Relaxed surfaces of Sb4Br8CdMgSi (Cm)

Miller indices refer to the conventional cell with roughly a = 13.8 Å, b = 8.0 Å, c = 17.7 Å, beta = 90.1°. A slab's termination, or an adsorbate's site, needn't be the most stable one. Unless it was free, the lattice is the bulk crystal's, which may come from another functional.

A (001) slab (16 Br, 2 Cd, 2 Mg, 8 Sb and 2 Si atoms), relaxed in r2SCAN+rVV10 with the first 10 atoms held:
30
Lattice="7.9911 0 0 -3.9955 6.9316 0 0 0 28.7012" pbc="T T F"
Br 2.201 1.248 12.253
Br 5.79 1.248 12.253
Br 3.996 4.355 12.258
Br 0 4.609 12.388
Si 3.996 2.282 12.994
Si 0 4.593 14.584
Br 3.996 2.278 15.187
Br 0 2.515 15.299
Br -1.794 5.624 15.328
Br 1.794 5.624 15.328
Sb 1.984 1.129 7.179
Sb 6.007 1.129 7.179
Sb 0 4.602 7.207
Sb 3.996 4.618 7.179
Sb 0 2.287 8.844
Sb 3.996 2.293 8.796
Sb -2.004 5.762 8.844
Sb 2.004 5.762 8.844
Br 2 1.175 18.495
Br 5.991 1.175 18.495
Br 3.996 4.501 18.521
Br 0 4.503 18.568
Mg 1.999 3.413 20.022
Mg 5.992 3.413 20.022
Cd 0 6.882 20.014
Cd 3.996 6.878 20.007
Br 0 2.312 21.505
Br 3.996 2.322 21.499
Br -2.004 5.659 21.527
Br 2.004 5.659 21.527

A (010) slab (48 Br, 6 Cd, 6 Mg, 24 Sb and 6 Si atoms), relaxed in r2SCAN+rVV10 with the first 44 atoms held:
90
Lattice="13.8632 0 0 -0.0259 17.6957 0 0 0 26.394" pbc="T T F"
Br 1.274 4.199 10.996
Br 12.582 7.273 10.995
Sb 5.778 0.807 11.194
Sb 12.709 0.807 11.204
Br 1.207 10.427 11.197
Br 8.138 10.427 11.202
Mg 3.444 11.949 11.198
Mg 10.376 11.949 11.2
Br 5.69 13.456 11.194
Br 12.622 13.456 11.205
Sb 1.115 16.831 11.213
Sb 8.047 16.831 11.186
Br 8.206 4.199 11.402
Br 5.65 7.273 11.403
Sb 2.299 0.802 13.197
Sb 9.237 0.753 13.197
Br 11.313 4.204 13.197
Br 4.635 4.334 13.197
Si 9.24 4.939 13.197
Si 4.619 6.529 13.197
Br 9.236 7.132 13.197
Br 2.541 7.244 13.197
Br 4.534 10.501 13.197
Br 11.463 10.453 13.197
Cd 6.914 11.948 13.197
Cd 13.843 11.941 13.197
Br 2.345 13.434 13.197
Br 9.286 13.431 13.197
Sb 11.54 16.837 13.197
Sb 4.592 16.862 13.197
Br 8.206 4.199 14.992
Br 5.65 7.273 14.991
Sb 5.778 0.807 15.2
Sb 12.709 0.807 15.19
Br 1.207 10.427 15.197
Br 8.138 10.427 15.192
Mg 3.444 11.949 15.196
Mg 10.376 11.949 15.194
Br 5.69 13.456 15.2
Br 12.622 13.456 15.189
Sb 1.115 16.831 15.181
Sb 8.047 16.831 15.208
Br 1.274 4.199 15.398
Br 12.582 7.273 15.399
Sb 12.548 17.326 6.791
Sb 1.326 17.47 6.8
Br 8.162 11.089 6.985
Br 12.569 12.907 6.987
Br 1.312 4.19 7.41
Br 12.547 7.245 7.408
Mg 10.363 12.005 7.768
Sb 2.377 0.744 9.239
Br 4.405 4.207 9.214
Br 11.556 4.313 9.22
Si 2.33 4.934 9.209
Si 11.536 6.507 9.218
Br 2.341 7.127 9.2
Br 9.452 7.203 9.204
Cd 0.021 12.128 9.243
Br 4.595 10.482 9.268
Cd 6.858 11.778 9.258
Br 2.281 13.423 9.254
Sb 11.463 16.755 9.33
Sb 9.325 0.845 9.407
Br 11.493 10.406 9.395
Br 9.228 13.571 9.43
Sb 4.556 16.725 9.439
Sb 9.325 0.845 16.987
Br 11.493 10.406 16.999
Br 9.228 13.571 16.964
Sb 4.556 16.725 16.955
Br 4.595 10.482 17.126
Cd 6.858 11.778 17.136
Br 2.281 13.423 17.14
Sb 11.463 16.755 17.064
Sb 2.377 0.744 17.156
Br 4.405 4.207 17.18
Br 11.556 4.313 17.174
Si 2.33 4.934 17.185
Si 11.536 6.507 17.176
Br 2.341 7.127 17.194
Br 9.452 7.203 17.19
Cd 0.021 12.128 17.151
Mg 10.363 12.005 18.626
Br 1.312 4.19 18.984
Br 12.547 7.245 18.986
Br 8.162 11.089 19.409
Br 12.569 12.907 19.407
Sb 12.548 17.326 19.603
Sb 1.326 17.47 19.594

A (001) slab (16 Br, 2 Cd, 2 Mg, 8 Sb and 2 Si atoms), relaxed in r2SCAN+rVV10 with the first 12 atoms held:
30
Lattice="7.9911 0 0 -3.9955 6.9316 0 0 0 28.6841" pbc="T T F"
Br 2 1.207 13.418
Br 5.991 1.207 13.418
Br 3.996 4.531 13.444
Br 0 4.534 13.492
Mg 1.999 3.444 14.94
Mg 5.992 3.444 14.94
Cd 0 6.914 14.939
Cd 3.996 6.911 14.932
Br 0 2.345 16.425
Br 3.996 2.355 16.423
Br -2.003 5.69 16.448
Br 2.003 5.69 16.448
Br 2.204 1.287 7.078
Br 5.787 1.287 7.078
Br 3.996 4.389 7.093
Br 0 4.645 7.342
Si 3.996 2.318 7.82
Si 0 4.626 9.531
Br 3.996 2.308 10.014
Br 0 2.546 10.237
Br -1.795 5.657 10.271
Br 1.795 5.657 10.271
Sb 1.998 1.126 19.842
Sb 5.993 1.126 19.842
Sb 0 4.595 19.846
Sb 3.996 4.594 19.848
Sb 0 2.282 21.487
Sb 3.996 2.282 21.489
Sb -1.997 5.751 21.492
Sb 1.997 5.751 21.492

A (10-2) slab (48 Br, 6 Cd, 6 Mg, 24 Sb and 6 Si atoms), relaxed in r2SCAN+rVV10 with the first 36 atoms held:
90
Lattice="7.9911 0 0 0 32.8704 0 0 0 27.6573" pbc="T T F"
Sb 2.003 27.567 12.215
Sb 5.988 27.567 12.215
Br 0 21.074 12.333
Br 3.996 20.79 12.36
Br 0 15.147 12.511
Br 3.996 15.406 12.479
Br 1.992 3.306 12.703
Br 5.999 3.306 12.703
Mg 1.997 6.011 12.765
Mg 5.994 6.011 12.765
Br 1.995 8.716 12.843
Br 5.996 8.716 12.843
Sb 0 29.428 12.974
Sb 3.996 29.427 13.004
Sb 0 24.68 14.123
Sb 3.996 24.66 14.079
Br 1.794 12.51 14.161
Br 6.197 12.51 14.161
Si 0 13.78 14.233
Si 3.996 16.584 14.329
Br 2.201 17.853 14.396
Br 5.79 17.853 14.396
Cd 0 3.094 14.638
Cd 3.996 3.087 14.634
Br 0 5.901 14.61
Br 3.996 5.872 14.572
Br 0 0.296 14.653
Br 3.996 0.29 14.66
Sb 2.011 26.533 14.86
Sb 5.98 26.533 14.86
Sb 1.993 21.725 15.947
Sb 5.998 21.725 15.947
Br 0 14.948 16.091
Br 3.996 15.232 16.064
Br 3.996 9.305 16.243
Br 0 9.565 16.21
Br 0 12.134 7.392
Br 3.996 12.148 7.42
Br 0 21.251 8.745
Br 3.996 20.9 8.767
Br 2.003 8.907 8.944
Br 5.989 8.907 8.944
Mg 1.993 11.505 8.913
Mg 5.998 11.505 8.913
Sb 0 30.54 10.305
Sb 3.996 30.532 10.321
Br 2.204 18.313 10.459
Br 5.787 18.313 10.459
Si 3.996 19.585 10.519
Si 0 22.426 10.595
Br 1.792 23.696 10.647
Br 6.199 23.696 10.647
Br 0 11.589 10.843
Br 0 6.076 10.937
Br 3.996 6.083 10.928
Cd 0 8.848 10.913
Cd 3.996 8.858 10.916
Br 3.996 11.608 10.887
Sb 1.997 31.992 11.616
Sb 5.994 31.992 11.616
Br 1.995 30.431 16.349
Br 5.997 30.431 16.349
Mg 1.995 0.221 16.478
Mg 5.996 0.221 16.478
Br 1.998 2.911 16.564
Br 5.993 2.911 16.564
Sb 0 23.594 16.709
Sb 3.996 23.568 16.757
Sb 0 18.409 17.696
Br 2.205 6.664 17.898
Br 5.786 6.664 17.898
Si 3.996 7.934 17.962
Si 0 10.764 18.051
Br 1.787 12.042 18.12
Br 6.204 12.042 18.12
Br 0 0.17 18.336
Br 3.996 0.168 18.334
Cd 3.996 30.304 18.348
Cd 0 30.306 18.354
Sb 1.467 20.666 18.577
Sb 6.524 20.666 18.577
Sb 3.996 17.774 18.938
Br 3.996 9.09 19.823
Br 0 9.445 19.802
Sb 2.191 15.739 19.869
Sb 5.8 15.739 19.869
Br 1.999 29.479 19.891
Br 5.992 29.479 19.891
Sb 0 17.528 20.389
Sb 3.996 17.052 21.658

A (20-3) slab (48 Br, 6 Cd, 6 Mg, 24 Sb and 6 Si atoms), relaxed in r2SCAN+rVV10 with the first 44 atoms held:
90
Lattice="7.9911 0 0 3.9955 27.2853 0 0 0 29.4166" pbc="T T F"
Br 3.996 0.954 11.693
Br 7.991 0.959 11.685
Br 3.996 10.101 12.028
Br 7.991 10.354 11.96
Sb 7.991 19.739 12.28
Sb 3.996 19.765 12.321
Sb 6.007 21.701 12.797
Sb 9.975 21.701 12.797
Br 2 3.776 13.236
Br 5.991 3.776 13.236
Mg 1.999 1.086 13.528
Mg 5.992 1.086 13.528
Br 6.196 13.04 13.525
Br 9.786 13.04 13.525
Si 7.991 11.773 13.632
Br 5.999 25.684 13.837
Br 9.983 25.684 13.837
Si 3.996 8.983 13.921
Br 2.202 7.715 14.023
Br 5.789 7.715 14.023
Sb 5.988 17.088 14.532
Sb 9.994 17.088 14.532
Sb 7.991 19.035 15.029
Sb 3.996 19.038 15.059
Br 7.991 1.196 15.337
Br 3.996 1.229 15.372
Br 7.991 10.672 15.536
Br 3.996 10.394 15.602
Cd 3.996 25.731 15.78
Cd 7.991 25.738 15.783
Br 3.996 22.963 16.189
Br 7.991 22.968 16.181
Br 7.991 4.825 16.524
Br 3.996 5.077 16.456
Sb 3.996 14.463 16.775
Sb 7.991 14.489 16.816
Sb 5.98 16.425 17.293
Sb 10.003 16.425 17.293
Br 5.991 25.785 17.731
Br 9.991 25.785 17.731
Br 2.201 7.764 18.02
Br 5.79 7.764 18.02
Mg 5.992 23.095 18.024
Mg 9.99 23.095 18.024
Br 3.996 6.459 7.367
Br 7.991 6.478 7.393
Br 7.991 15.166 7.428
Br 3.996 15.587 7.418
Sb 3.996 25.006 7.536
Sb 7.991 25.01 7.507
Sb 6.001 26.585 8.708
Sb 9.981 26.585 8.708
Mg 2.003 6.037 8.957
Mg 5.988 6.037 8.957
Br 5.789 18.265 8.978
Br 10.193 18.265 8.978
Si 3.996 17.001 9.092
Br 1.992 3.469 9.336
Br 5.999 3.469 9.336
Si 7.991 14.102 9.343
Br 6.196 12.839 9.467
Br 9.786 12.839 9.467
Sb 5.992 22.273 9.997
Sb 9.99 22.273 9.997
Sb 3.996 24.318 10.322
Sb 7.991 24.331 10.301
Br 3.996 6.379 10.861
Br 7.991 6.407 10.904
Br 7.991 15.547 10.995
Br 3.996 15.9 10.996
Cd 3.996 3.683 11.303
Cd 7.991 3.695 11.306
Si 3.996 6.502 18.126
Br 5.996 20.452 18.199
Br 9.987 20.452 18.199
Si 7.991 3.689 18.407
Sb 2.016 12.11 18.428
Sb 5.975 12.11 18.428
Br 1.791 2.421 18.51
Br 6.2 2.421 18.51
Sb 3.996 13.715 19.578
Sb 7.991 13.671 19.586
Br 3.996 23.275 19.864
Br 7.991 23.278 19.862
Br 3.996 5.424 20.035
Br 7.991 5.074 20.104
Cd 3.996 20.553 20.197
Cd 7.991 20.557 20.201
Br 5.993 19.921 21.827
Br 9.989 19.921 21.827
